Relaxed crystal structures

NaLiO (P-62m), relaxed in r2SCAN:
{"group": "P-62m", "cell": {"a": 5.481, "c": 3.438}, "sites": [["Li", "3f", 0.2698, 0, 0], ["Na", "3g", 0.583, 0, 0.5], ["O", "1b", 0, 0, 0.5], ["O", "2c", "1/3", "2/3", 0]]}
